Relaxed point defects in Mg2TiO4 (P4122)

Each is one defect in a periodic cell, named by the atoms that it adds and removes. Nearby atoms may have rearranged, and its site needn't be the most stable one. Unless it was free, the lattice is the bulk crystal's, which may come from another functional.

Ti in place of one O atom (Mg32O63Ti17, charge +3, atomic moments summing to 0.8 μB), loosely relaxed in r2SCAN:
112
Lattice="5.9777 5.9777 -8.396 5.9777 -5.9777 -8.396 -5.9777 5.9777 -8.396" pbc="T T T"
Mg 5.939 4.48 -21.015
O 4.36 5.787 -21.048
O 7.454 3.036 -20.856
Ti 2.96 4.516 -20.946
Mg 4.468 7.44 -19.943
O 2.862 4.462 -19.069
O 6.102 1.504 -18.858
Ti 7.338 2.954 -18.937
O 6.07 4.353 -18.92
Ti 1.524 8.965 -18.883
O 8.823 1.49 -18.751
O 2.896 1.591 -18.756
O 2.886 7.511 -18.776
Mg 4.433 4.426 -17.827
O 7.508 2.798 -16.915
O 1.548 2.877 -16.935
O 1.543 8.86 -16.94
O 10.302 0.047 -16.799
O 1.561 0.141 -16.822
O 4.384 0.13 -16.756
Mg 0.003 1.436 -16.788
Ti 2.984 1.393 -16.79
Mg 5.942 1.439 -16.816
Ti 9.005 1.529 -16.828
O 1.55 6.114 -16.832
Ti 2.975 7.35 -16.762
O 4.367 6.068 -16.749
O 4.433 2.852 -16.618
Mg 7.486 4.419 -15.744
Mg 1.537 4.453 -15.749
Mg 1.475 10.432 -15.747
O 8.979 1.471 -14.852
Mg 7.226 -0.421 -14.817
O 3.098 1.538 -14.815
O 3.069 7.482 -14.827
O -0.174 7.566 -14.794
Mg 4.374 -0.04 -14.667
Mg 10.445 -0.017 -14.706
O 5.91 1.395 -14.717
O -0.187 1.521 -14.748
Ti 4.576 2.94 -14.67
O 5.851 4.339 -14.657
O -0.139 4.366 -14.698
Mg 4.501 5.938 -14.67
Ti -1.436 8.929 -14.693
O -0.215 10.363 -14.7
Ti -1.4 2.981 -14.637
O 3.021 -1.6 -14.537
O 3.136 4.365 -14.537
Mg 1.486 1.443 -13.677
Mg 1.486 7.441 -13.66
Mg 7.504 1.713 -13.544
O 7.49 -0.165 -12.764
O -1.631 9.053 -12.783
O -1.513 3.05 -12.746
O 4.462 3.056 -12.707
O -1.487 5.827 -12.674
Ti 2.938 -1.458 -12.595
O 1.507 -0.195 -12.569
O 4.339 -0.199 -12.578
Mg 0.035 4.476 -12.612
Ti 3.019 4.498 -12.588
Mg 6.046 4.523 -12.618
Ti -2.944 4.624 -12.593
O 1.609 5.772 -12.579
O 4.436 5.768 -12.582
O 7.507 -2.884 -12.454
Mg 5.883 -1.547 -12.536
O 1.612 3.057 -12.522
O 7.607 3.196 -12.442
Mg 4.442 7.449 -11.554
Mg -1.517 7.454 -11.559
Mg 4.458 1.465 -11.531
O -2.991 4.441 -10.65
O 2.825 -1.625 -10.606
Ti 1.387 2.876 -10.608
O 6.307 4.464 -10.608
O 6.112 -4.433 -10.467
Ti 7.351 -3.024 -10.48
O 6.125 -1.565 -10.525
Mg 1.426 -0.07 -10.509
Mg 7.424 0.013 -10.513
O 6.152 1.611 -10.518
O 0.187 4.341 -10.52
O 2.904 4.388 -10.48
Mg -4.409 6.006 -10.521
Mg 1.44 5.954 -10.542
O 0.122 1.516 -10.415
O 2.834 1.479 -10.376
Mg 4.735 4.573 -9.672
Mg 4.462 -1.528 -9.482
Mg -1.444 4.44 -9.411
Mg 5.994 1.479 -8.46
O 1.514 0.127 -8.414
O 4.471 0.151 -8.431
Ti 2.961 1.279 -8.444
Mg -0.087 1.394 -8.378
Ti 2.606 4.258 -8.361
O 1.559 5.924 -8.383
O 4.399 -3.152 -8.303
O -1.566 2.841 -8.25
O 4.236 3.055 -8.347
O 3.097 1.538 -6.501
Mg 4.519 -0.028 -6.347
O -0.174 1.539 -6.324
Ti -1.44 2.957 -6.292
O 2.958 4.431 -6.312
O 3.124 -1.594 -6.195
O -0.263 4.403 -6.203
Mg 1.512 1.556 -5.307
O -1.626 3.046 -4.316
O 1.65 -0.098 -4.213

Ti in place of one O atom (Mg32O63Ti17, charge +1, atomic moments summing to 0.8 μB), loosely relaxed in r2SCAN:
112
Lattice="5.9777 5.9777 -8.396 5.9777 -5.9777 -8.396 -5.9777 5.9777 -8.396" pbc="T T T"
Mg 4.49 5.984 -23.088
O 4.373 5.79 -21.052
Mg 5.936 4.457 -21.005
O 7.476 3.035 -20.843
Mg 4.479 7.436 -19.951
O 2.837 4.43 -19.053
Ti 7.35 2.959 -18.919
O 6.085 4.357 -18.904
Ti 1.518 8.961 -18.883
O 6.118 1.509 -18.836
O 2.9 1.566 -18.753
O 2.89 7.517 -18.783
O 8.841 1.503 -18.747
Mg 4.414 4.42 -17.85
O 7.518 2.807 -16.907
O 1.555 2.871 -16.931
O 1.547 8.868 -16.944
O 1.555 0.137 -16.82
O 4.388 0.121 -16.76
O 10.318 0.062 -16.784
Ti 2.986 1.392 -16.793
Mg 5.944 1.442 -16.799
Ti 8.996 1.501 -16.821
O 1.549 6.115 -16.847
O 4.365 6.068 -16.755
Ti 2.966 7.34 -16.768
O 4.432 2.842 -16.638
Mg 1.54 4.455 -15.751
Mg 7.482 4.426 -15.744
Mg 1.456 10.43 -15.737
Mg 7.215 -0.414 -14.823
O -0.182 1.538 -14.756
O 3.091 1.523 -14.818
O 8.983 1.48 -14.841
O 3.057 7.487 -14.832
O -0.162 7.557 -14.788
Mg 4.378 -0.033 -14.67
O 5.914 1.383 -14.73
Ti -1.404 2.995 -14.658
Ti 4.534 2.975 -14.674
O 5.857 4.34 -14.659
O -0.139 4.376 -14.704
Mg 4.487 5.935 -14.654
Mg -1.439 5.982 -14.736
Ti -1.499 8.967 -14.665
O -0.22 10.385 -14.687
O 3.147 4.352 -14.573
O 3.016 -1.598 -14.54
Mg 1.48 1.436 -13.678
Mg 1.458 7.436 -13.659
Mg 7.483 1.696 -13.53
O 7.45 -0.151 -12.753
O -1.528 3.053 -12.755
O 4.467 3.041 -12.708
O -1.492 5.815 -12.663
O -1.555 9.006 -12.692
Ti 2.941 -1.464 -12.592
Ti 8.974 -1.516 -12.649
O 1.508 -0.207 -12.575
O 4.337 -0.198 -12.583
Mg 0.04 4.466 -12.615
Mg 6.029 4.528 -12.618
Ti -2.944 4.615 -12.593
O 1.592 5.785 -12.562
O 4.461 5.795 -12.607
O 7.495 -2.903 -12.472
Mg 5.894 -1.538 -12.543
O 1.571 3.028 -12.545
Ti 2.996 4.476 -12.526
O 7.599 3.193 -12.443
Mg 4.462 7.441 -11.56
Mg 4.466 1.46 -11.527
Mg -1.496 7.431 -11.534
O 2.832 -1.612 -10.604
Mg 7.446 -0.001 -10.562
Ti 1.42 2.909 -10.589
O -2.995 4.441 -10.649
O 6.3 4.462 -10.605
O 6.125 -4.426 -10.466
Ti 7.391 -2.986 -10.497
O 6.114 -1.57 -10.529
Mg 1.415 -0.046 -10.517
O 6.159 1.609 -10.515
O 0.179 4.362 -10.525
O 2.914 4.409 -10.452
Mg -4.422 6.011 -10.525
Mg 1.446 5.959 -10.533
O 0.111 1.52 -10.422
O 2.841 1.466 -10.39
Mg 4.736 4.576 -9.652
Mg 4.467 -1.523 -9.471
Mg -1.443 4.435 -9.418
Mg 5.985 -4.521 -8.409
O 1.503 0.123 -8.42
O 4.477 0.148 -8.425
Ti 2.949 1.288 -8.445
Mg -0.085 1.407 -8.401
Mg 5.975 1.501 -8.43
O 4.269 3.026 -8.386
Ti 2.626 4.205 -8.35
O 1.581 5.947 -8.387
O 4.398 -3.143 -8.296
O -1.574 2.843 -8.253
O 3.081 1.528 -6.488
O -0.184 1.54 -6.339
Ti -1.447 2.956 -6.297
O 2.933 4.448 -6.311
O 3.123 -1.58 -6.198
O -0.271 4.402 -6.213
Mg 1.493 1.537 -5.31
O -1.62 3.047 -4.32
O 1.647 -0.105 -4.215

Ti in place of one O atom (Mg32O63Ti17, charge +5, atomic moments summing to 0.6 μB), relaxed in r2SCAN:
112
Lattice="5.9777 5.9777 -8.396 5.9777 -5.9777 -8.396 -5.9777 5.9777 -8.396" pbc="T T T"
O 4.413 3.153 -21.09
Mg 5.975 4.495 -20.974
O 4.607 6.069 -21.045
O 7.547 3.163 -20.885
Mg 3.286 7.463 -20.492
O 2.901 4.444 -19.04
O 6.141 1.578 -18.92
Ti 7.375 2.997 -18.86
O 6.163 4.447 -18.916
O 2.844 1.58 -18.793
O 8.854 1.555 -18.783
Mg 1.508 5.958 -18.774
Ti 1.452 8.992 -18.703
O 2.885 7.538 -18.627
Mg 4.489 4.538 -17.875
Mg 5.952 1.451 -16.866
O 1.523 2.896 -16.93
O 7.533 2.882 -16.941
O 1.544 0.149 -16.841
O 4.392 0.135 -16.843
O 7.54 0.13 -16.849
O 10.386 0.162 -16.795
Ti 2.968 1.366 -16.824
Ti 8.934 1.378 -16.845
O 1.582 8.895 -16.825
O 4.422 2.918 -16.726
O 1.606 6.117 -16.703
O 4.474 6.143 -16.715
Ti 3.022 7.348 -16.717
Mg 0.037 7.435 -16.695
Mg 1.497 4.428 -15.677
Mg 7.463 4.47 -15.747
O 3.125 1.559 -14.91
Ti 4.554 3.009 -14.856
Mg 4.497 -0.018 -14.776
Mg 10.392 -0.041 -14.778
O 5.763 1.553 -14.831
O 9.054 1.56 -14.836
O 3.146 7.56 -14.756
O -0.181 1.547 -14.689
O -0.196 4.399 -14.661
O -0.175 7.559 -14.658
Ti -1.4 8.994 -14.705
O -0.178 10.407 -14.661
O 5.835 -1.516 -14.61
O 3.122 4.423 -14.553
O 5.847 4.368 -14.615
Mg -1.475 5.997 -14.635
Mg 4.548 5.982 -14.65
O 3.107 -1.539 -14.515
O 9.06 -1.543 -14.534
Mg 7.348 1.516 -13.83
Mg 1.511 7.481 -13.632
Mg 2.773 1.484 -13.018
Ti 0.026 1.453 -12.864
O -1.41 2.892 -12.733
O 4.275 2.938 -12.714
O 4.451 -2.818 -12.649
Ti 3.078 -1.591 -12.574
Ti 8.9 -1.566 -12.579
Mg 5.993 -1.335 -12.577
O 4.255 0.011 -12.615
Mg 5.987 4.355 -12.578
Mg -0.006 4.474 -12.589
Ti 3.048 4.593 -12.642
O -1.579 5.772 -12.584
O 1.576 5.763 -12.595
O 4.443 5.776 -12.592
O 7.528 -2.808 -12.498
O 7.724 0.018 -12.531
O 1.373 0.112 -12.515
O 1.389 2.861 -12.471
O 7.699 2.934 -12.429
Mg -1.52 7.482 -11.54
Mg 4.634 1.51 -11.307
O 2.921 4.409 -10.66
O 2.907 -1.554 -10.642
O -3.097 4.417 -10.615
O 6.134 -4.386 -10.491
O 6.144 -1.51 -10.546
O 0.175 4.362 -10.533
O 6.132 4.365 -10.541
Mg 1.466 5.994 -10.545
Ti 7.379 -2.976 -10.415
Mg 1.591 -0.071 -10.43
O 2.855 1.549 -10.388
Ti 1.557 3.112 -10.388
O 6.221 1.552 -10.321
Mg 4.501 -1.5 -9.465
Mg -1.486 4.427 -9.474
Mg 4.508 4.475 -9.434
O 1.494 2.852 -8.527
Mg 5.978 -4.512 -8.396
O 4.408 0.145 -8.354
O 1.549 0.162 -8.423
O 4.434 -3.095 -8.288
Ti 3.023 1.385 -8.33
Mg 0.035 1.459 -8.222
O -1.484 2.888 -8.218
O 4.397 2.881 -8.249
Mg -4.466 4.535 -7.278
Mg 1.487 4.471 -7.327
Ti 4.446 -2.884 -6.425
O 3.076 1.546 -6.411
Ti -1.393 3.013 -6.333
O -0.145 1.59 -6.221
O 3.081 -1.577 -6.14
Mg 1.51 1.498 -5.198
O 1.549 -0.21 -4.168
Ti 2.945 -1.394 -4.135
Mg -1.491 1.492 -3.134
Mg 1.443 0.008 -2.099

Ti in place of one Mg atom (Mg31O64Ti17, charge +2), loosely relaxed in r2SCAN:
112
Lattice="5.9777 5.9777 -8.396 5.9777 -5.9777 -8.396 -5.9777 5.9777 -8.396" pbc="T T T"
Mg 4.487 5.972 -23.086
O 4.404 3.098 -21.12
Mg 5.974 4.499 -20.998
O 4.408 5.835 -21.011
O 7.519 3.081 -20.854
Mg 4.472 7.481 -19.914
O 2.871 4.4 -19.011
O 6.133 1.563 -18.85
Ti 7.39 2.992 -18.941
O 6.136 4.402 -18.91
O 2.878 7.539 -18.762
O 8.869 1.548 -18.746
O 2.855 1.554 -18.745
Mg 4.48 4.491 -17.847
O 1.462 2.856 -16.89
O 7.566 2.88 -16.902
O 1.55 8.873 -16.936
O 4.381 0.148 -16.782
O 7.572 0.147 -16.807
O 1.465 0.194 -16.794
O 10.485 0.195 -16.795
Ti 3.066 1.468 -16.788
Mg 5.977 1.482 -16.794
Ti 8.888 1.466 -16.806
O 1.561 6.133 -16.82
O 4.407 6.135 -16.777
Ti 2.989 7.395 -16.79
O 4.385 2.881 -16.686
Mg 1.497 4.497 -15.724
Mg 1.494 10.435 -15.728
O 3.084 1.55 -14.845
O -0.117 1.555 -14.817
O 9.096 1.555 -14.846
O 3.086 7.532 -14.833
Mg 4.491 -0.008 -14.692
O 5.817 1.564 -14.739
O -0.17 4.402 -14.668
O 5.816 4.403 -14.679
Mg -1.485 5.994 -14.695
Mg 4.489 5.977 -14.699
O -0.156 7.55 -14.713
Ti -1.414 8.957 -14.703
O -0.169 10.399 -14.667
O 3.082 -1.549 -14.559
O 9.053 -1.534 -14.562
Ti 4.561 2.995 -14.644
Ti -1.479 3.051 -14.64
O 3.092 4.411 -14.561
Mg 7.481 1.503 -13.651
Mg 1.508 7.481 -13.655
Mg 1.518 1.506 -13.635
O 4.417 -2.883 -12.729
O -1.535 3.066 -12.744
O 4.433 3.078 -12.734
Mg 5.966 -1.475 -12.61
Ti 2.998 -1.404 -12.606
Ti 8.986 -1.398 -12.642
O 1.56 -0.159 -12.574
O 7.546 -0.164 -12.572
O 4.409 -0.147 -12.616
Mg 0.007 4.501 -12.585
Mg 5.977 4.499 -12.592
Ti 2.978 4.575 -12.589
O -1.572 5.814 -12.622
O 1.566 5.829 -12.578
O 4.415 5.82 -12.619
O 1.558 3.095 -12.465
O 7.548 3.098 -12.468
Ti -3.009 4.579 -12.548
O 7.508 -2.912 -12.449
Mg 4.455 7.484 -11.559
Mg 4.465 1.503 -11.536
Mg -1.508 7.48 -11.543
Ti 7.445 -2.933 -10.554
O 2.881 -1.568 -10.635
O -3.079 4.444 -10.631
O 2.892 4.428 -10.636
O 6.142 -1.575 -10.526
Mg 1.484 -0.001 -10.495
Mg 7.459 0.013 -10.497
O 0.159 1.566 -10.474
O 6.129 1.571 -10.479
Ti 1.416 2.984 -10.494
Ti 7.386 2.978 -10.49
O 0.159 4.414 -10.517
O 6.143 4.42 -10.526
Mg 1.482 5.971 -10.502
O 6.09 -4.422 -10.38
O 2.886 1.554 -10.359
Mg 4.476 -1.482 -9.469
Mg 4.48 4.458 -9.467
Mg -1.493 4.453 -9.448
O 1.555 2.883 -8.536
Ti 5.978 -4.495 -8.397
O 1.566 0.158 -8.418
O 4.412 0.155 -8.374
Ti 2.985 1.417 -8.401
Mg -0.003 1.482 -8.398
Mg 5.975 1.481 -8.398
O 4.51 -3.121 -8.301
O -1.561 2.884 -8.262
O 4.422 2.898 -8.257
Mg 1.492 -1.486 -7.347
Mg 1.49 4.451 -7.348
O 3.094 1.562 -6.43
O -0.163 1.565 -6.323
Ti -1.421 2.983 -6.303
O -0.163 4.414 -6.28
O 3.102 -1.574 -6.184
Mg 1.501 1.502 -5.278
O 1.566 -0.144 -4.181
Mg 1.485 -0.005 -2.104

Ti in place of one Mg atom (Mg31O64Ti17, charge +1, atomic moments summing to 0.9 μB), loosely relaxed in r2SCAN:
112
Lattice="5.9777 5.9777 -8.396 5.9777 -5.9777 -8.396 -5.9777 5.9777 -8.396" pbc="T T T"
Mg 4.489 5.969 -23.091
O 4.405 3.097 -21.122
Mg 5.975 4.496 -20.991
O 4.409 5.83 -21.018
O 7.524 3.088 -20.852
Mg 4.469 7.48 -19.924
O 2.881 4.41 -19.018
O 6.132 1.566 -18.866
Ti 7.387 2.995 -18.911
O 6.131 4.411 -18.912
O 2.855 1.555 -18.755
O 8.871 1.552 -18.754
O 2.88 7.532 -18.762
Mg 4.479 4.48 -17.838
O 1.514 2.893 -16.917
O 7.543 2.881 -16.921
O 1.548 8.865 -16.936
O 1.501 0.144 -16.824
O 10.45 0.143 -16.765
O 4.39 0.152 -16.773
O 7.561 0.153 -16.817
Ti 3.002 1.454 -16.776
Mg 5.975 1.472 -16.795
Ti 8.951 1.453 -16.812
O 1.562 6.132 -16.821
O 4.409 6.135 -16.774
Ti 2.989 7.395 -16.792
O 4.407 2.882 -16.67
Mg 7.472 4.479 -15.752
Mg 1.497 4.498 -15.723
Mg 1.494 10.433 -15.736
O -0.123 1.562 -14.799
O 3.079 1.553 -14.834
O 9.095 1.555 -14.832
O 3.085 7.532 -14.833
Mg 4.488 -0.004 -14.703
O 5.819 1.567 -14.723
Ti -1.476 3.041 -14.658
Ti 4.563 2.994 -14.678
O -0.163 4.41 -14.661
O 5.821 4.41 -14.676
Mg -1.484 5.986 -14.692
Mg 4.491 5.979 -14.696
O -0.153 7.543 -14.714
Ti -1.411 8.954 -14.697
O -0.164 10.387 -14.661
O 3.082 -1.554 -14.56
O 9.058 -1.546 -14.559
O 3.09 4.423 -14.56
Mg 7.486 1.506 -13.654
Mg 1.512 1.509 -13.635
Mg 1.509 7.485 -13.644
O 4.42 -2.884 -12.732
O -1.544 3.079 -12.735
O 4.428 3.087 -12.738
Mg 5.969 -1.476 -12.605
Ti 2.989 -1.409 -12.601
Ti 8.971 -1.403 -12.631
O 1.558 -0.154 -12.577
O 4.406 -0.151 -12.622
O 7.545 -0.157 -12.577
Mg 0.004 4.502 -12.588
Mg 5.976 4.496 -12.598
Ti -2.996 4.575 -12.562
Ti 2.985 4.569 -12.594
O -1.571 5.822 -12.616
O 1.568 5.826 -12.572
O 4.416 5.824 -12.617
O 7.518 -2.899 -12.458
O 1.555 3.094 -12.461
O 7.547 3.098 -12.467
Mg 4.461 7.488 -11.558
Mg 4.464 1.507 -11.55
Mg -1.513 7.484 -11.538
O 2.883 -1.555 -10.634
O -3.085 4.431 -10.635
O 2.892 4.422 -10.635
Ti 7.448 -2.938 -10.535
O 6.136 -1.568 -10.532
Mg 1.483 0.002 -10.497
Mg 7.458 0.008 -10.5
O 0.156 1.566 -10.476
O 6.125 1.565 -10.481
Ti 1.415 2.986 -10.494
Ti 7.384 2.974 -10.494
O 0.156 4.413 -10.516
O 6.138 4.409 -10.531
Mg 1.485 5.973 -10.491
O 6.097 -4.416 -10.394
O 2.889 1.554 -10.361
Mg 4.476 -1.479 -9.471
Mg 4.479 4.455 -9.458
Mg -1.501 4.471 -9.441
O 1.556 2.886 -8.533
Ti 5.975 -4.474 -8.398
O 1.564 0.156 -8.419
O 4.411 0.155 -8.372
Ti 2.983 1.417 -8.401
Mg -0.002 1.484 -8.399
Mg 5.976 1.478 -8.399
O 4.46 -3.084 -8.277
O -1.561 2.885 -8.264
O 4.424 2.887 -8.257
Mg 1.497 4.471 -7.356
O 3.094 1.555 -6.431
O -0.161 1.566 -6.322
Ti -1.419 2.987 -6.303
O -0.16 4.413 -6.28
O 3.093 -1.566 -6.176
Mg 1.504 1.503 -5.27
O 1.566 -0.148 -4.175
Mg 1.485 -0.009 -2.102

Mg in place of one Ti atom (Mg81O160Ti39, charge -2), relaxed in r2SCAN:
280
Lattice="5.9777 11.9554 -8.396 5.9777 11.9554 8.396 11.9554 -5.9777 -8.396" pbc="T T T"
Mg 16.458 5.981 -14.691
O 17.769 7.552 -14.69
O 16.373 3.09 -12.725
O 16.371 9.079 -12.723
Ti 14.946 4.563 -12.594
O 13.522 5.827 -12.572
O 16.367 5.824 -12.612
Mg 17.94 10.482 -12.591
O 13.51 9.069 -12.461
O 19.476 9.07 -12.45
Mg 16.435 7.491 -11.545
O 14.842 4.429 -10.628
O 14.838 10.403 -10.628
Mg 13.424 -0.013 -10.498
O 12.107 1.578 -10.471
Ti 13.372 2.989 -10.493
O 12.111 4.418 -10.518
Mg 13.439 5.981 -10.496
O 12.111 7.541 -10.473
O 18.087 7.546 -10.465
Ti 13.362 8.975 -10.495
Ti 19.354 8.979 -10.504
O 12.108 10.381 -10.527
O 18.078 10.393 -10.509
Mg 19.417 11.956 -10.5
Ti 13.406 -3.04 -10.44
O 14.838 1.567 -10.361
O 14.845 7.534 -10.361
O 20.82 13.524 -10.357
Mg 10.453 4.474 -9.445
Mg 16.426 4.479 -9.445
Mg 10.445 10.489 -9.414
Mg 16.421 10.458 -9.441
O 13.507 2.896 -8.531
O 7.536 8.854 -8.531
O 13.508 8.867 -8.53
O 19.49 14.85 -8.529
Mg 11.999 -4.523 -8.392
O 10.388 0.153 -8.374
O 13.519 0.169 -8.412
Ti 14.943 1.411 -8.396
Mg 11.955 1.484 -8.395
O 10.392 6.128 -8.373
O 13.522 6.135 -8.42
O 16.367 6.137 -8.372
Ti 8.968 7.401 -8.397
Ti 14.945 7.401 -8.399
Mg 11.952 7.459 -8.393
Mg 17.936 7.465 -8.396
O 7.445 12.059 -8.447
O 13.547 12.111 -8.431
O 16.375 12.122 -8.377
O 19.5 12.117 -8.417
Mg 11.91 13.41 -8.4
Ti 14.936 13.378 -8.402
Mg 17.935 13.443 -8.396
Ti 20.925 13.373 -8.393
O 10.402 2.887 -8.26
O 16.376 2.897 -8.26
O 10.4 8.853 -8.26
O 16.373 8.867 -8.264
O 10.486 12.059 -8.346
O 22.359 14.848 -8.263
O 16.388 14.852 -8.262
Mg 7.486 10.49 -7.378
Mg 13.439 10.462 -7.351
Mg 13.46 -1.508 -7.349
Mg 7.488 4.472 -7.349
Mg 13.461 4.478 -7.346
Mg 19.442 10.451 -7.344
Mg 19.44 16.438 -7.347
O 9.069 1.556 -6.43
O 15.047 1.567 -6.432
O 9.069 7.52 -6.43
O 15.043 7.536 -6.434
Mg 10.459 11.971 -6.359
O 15.053 13.519 -6.433
O 21.024 13.519 -6.437
Ti 10.503 14.892 -6.353
Ti 10.551 -2.986 -6.302
O 11.796 -1.556 -6.269
Mg 10.472 0.001 -6.296
O 11.803 1.569 -6.317
Ti 10.54 2.989 -6.294
O 11.803 4.411 -6.273
Mg 10.473 5.978 -6.298
Mg 16.451 5.985 -6.297
O 5.824 7.543 -6.323
O 11.8 7.536 -6.318
O 17.779 7.551 -6.317
Ti 4.573 8.972 -6.299
Ti 10.538 8.973 -6.296
Ti 16.52 8.975 -6.296
O 5.823 10.383 -6.263
O 17.77 10.399 -6.284
Mg 16.449 11.962 -6.304
O 9.127 13.548 -6.318
O 11.833 13.531 -6.3
O 17.781 13.53 -6.322
Ti 16.515 14.949 -6.301
O 17.78 16.374 -6.273
O 9.063 -1.547 -6.158
O 9.073 4.42 -6.164
O 15.043 4.432 -6.162
O 9.059 10.374 -6.151
O 11.807 10.368 -6.248
O 15.036 10.405 -6.17
O 11.803 16.396 -6.236
O 15.044 16.38 -6.163
O 21.024 16.382 -6.16
Mg 7.484 7.49 -5.253
Mg 7.507 13.462 -5.259
Mg 19.442 13.474 -5.253
Mg 7.476 1.509 -5.246
Mg 13.466 1.493 -5.238
Mg 13.457 7.49 -5.249
Mg 13.466 13.467 -5.245
Mg 19.433 19.441 -5.248
O 4.434 3.091 -4.342
O 10.405 3.092 -4.332
O 16.374 3.099 -4.334
O 10.395 9.062 -4.324
O 16.363 9.073 -4.344
O 16.384 15.049 -4.332
O 10.395 15.096 -4.282
Mg 5.975 -1.48 -4.201
Ti 8.969 -1.416 -4.2
O 7.542 -0.154 -4.177
O 13.516 -0.15 -4.159
O 10.388 -0.148 -4.219
Mg 5.97 4.504 -4.201
Mg 11.956 4.499 -4.197
Ti 8.961 4.564 -4.195
Ti 14.947 4.568 -4.196
O 4.416 5.825 -4.236
O 7.547 5.83 -4.179
O 10.392 5.822 -4.221
O 13.52 5.828 -4.173
O 16.362 5.83 -4.225
Mg 5.98 10.473 -4.195
Mg 11.951 10.477 -4.196
Ti 14.944 10.545 -4.202
Mg 17.941 10.475 -4.182
Ti 8.971 10.552 -4.209
O 7.539 11.799 -4.17
O 10.39 11.79 -4.211
O 13.522 11.804 -4.171
O 16.36 11.809 -4.234
O 19.505 11.828 -4.19
Ti 8.995 16.505 -4.209
Mg 11.946 16.451 -4.215
Ti 14.942 16.52 -4.197
Mg 17.934 16.456 -4.198
O 10.383 17.805 -4.206
O 13.529 17.782 -4.167
O 16.37 17.781 -4.22
O 7.541 3.101 -4.07
O 13.511 3.095 -4.062
O 7.524 9.063 -4.056
O 13.508 9.071 -4.061
O 19.491 9.119 -4.114
O 13.526 15.047 -4.055
O 19.487 15.055 -4.063
Mg 4.469 7.468 -3.154
Mg 16.421 7.495 -3.151
Mg 10.444 13.477 -3.172
Mg 16.429 13.46 -3.151
Mg 4.447 1.506 -3.137
Mg 10.454 1.508 -3.148
Mg 10.447 7.48 -3.147
Mg 16.426 19.444 -3.147
Mg 10.453 19.453 -3.141
O 8.869 4.432 -2.238
O 14.847 4.429 -2.23
O 2.901 4.458 -2.247
O 8.857 10.396 -2.228
O 14.845 10.402 -2.233
O 18.083 10.419 -2.16
O 8.848 16.384 -2.212
O 14.847 16.377 -2.23
Mg 7.453 0.003 -2.102
O 2.827 1.594 -2.078
O 6.142 1.574 -2.103
O 12.112 1.575 -2.074
Ti 7.381 2.991 -2.094
Ti 13.376 2.994 -2.097
O 6.137 4.422 -2.128
O 12.111 4.418 -2.121
Mg 7.458 5.981 -2.099
Mg 13.437 5.984 -2.094
O 6.129 7.546 -2.074
O 12.107 7.547 -2.077
O 18.054 7.553 -2.097
Ti 7.394 8.972 -2.104
Ti 13.374 8.971 -2.096
O 6.129 10.392 -2.118
O 12.109 10.393 -2.118
Mg 7.46 11.96 -2.099
Mg 13.438 11.957 -2.1
O 12.109 13.523 -2.081
Ti 13.365 14.948 -2.101
O 12.116 16.37 -2.115
Mg 13.44 17.934 -2.096
O 12.113 19.494 -2.075
Ti 13.373 20.929 -2.1
O 8.869 1.562 -1.971
O 8.861 7.531 -1.963
O 14.835 7.537 -1.964
O 8.865 13.511 -1.964
O 14.846 13.509 -1.963
O 14.845 19.477 -1.965
Mg 16.465 10.441 -1.067
Mg 10.445 10.453 -1.051
Mg 10.445 16.427 -1.054
Mg 4.472 4.47 -1.047
Mg 10.448 4.477 -1.05
Mg 16.447 4.485 -1.046
O 1.484 2.947 -0.16
O 7.547 2.889 -0.144
O 7.531 8.864 -0.131
O 13.501 8.871 -0.134
O 7.532 14.84 -0.129
O 13.516 14.84 -0.134
Mg 2.988 1.425 0
O 4.411 6.147 0.015
O 7.543 6.13 -0.02
O 10.388 6.135 0.022
O 13.512 6.141 -0.021
O 16.341 6.132 0.034
Ti 8.96 7.392 0.003
Ti 14.951 7.399 0.005
Mg 5.977 7.464 -0.001
Mg 11.952 7.465 0
O 7.544 12.11 -0.023
O 10.389 12.11 0.022
O 13.52 12.112 -0.024
Ti 8.966 13.379 -0.001
Mg 11.952 13.441 0
Ti 14.946 13.368 -0.004
O 10.391 18.092 0.019
O 13.524 18.084 -0.022
Mg 11.961 19.415 -0.003
O 10.395 8.864 0.132
O 16.362 8.866 0.143
O 10.401 14.84 0.129
O 4.491 2.947 0.16
Mg 13.463 10.453 1.048
Mg 7.444 4.463 1.068
Mg 7.484 10.454 1.052
O 9.068 7.531 1.965
O 15.041 7.537 1.971
O 9.068 13.51 1.964
Mg 4.507 5.965 2.102
Mg 10.472 5.981 2.099
O 11.799 7.546 2.073
O 5.824 7.556 2.074
Ti 4.559 8.967 2.097
Ti 10.535 8.975 2.102
O 5.819 10.396 2.119
O 11.803 10.392 2.117
Mg 10.472 11.96 2.099
O 11.802 13.523 2.069
Ti 10.533 14.955 2.108
O 11.809 16.368 2.114
Mg 10.472 17.931 2.105
O 3.075 4.458 2.248
O 9.072 10.396 2.228
O 9.084 16.383 2.212
Mg 7.481 7.478 3.148
Mg 7.488 13.478 3.171
O 10.406 9.064 4.055
Mg 5.98 10.479 4.195
Ti 8.96 10.552 4.209
O 7.541 11.791 4.209
O 10.392 11.799 4.169
Ti 8.938 16.504 4.209
O 7.535 9.062 4.324
O 6.125 10.368 6.247
O 8.872 10.376 6.15
Mg 7.472 11.972 6.358
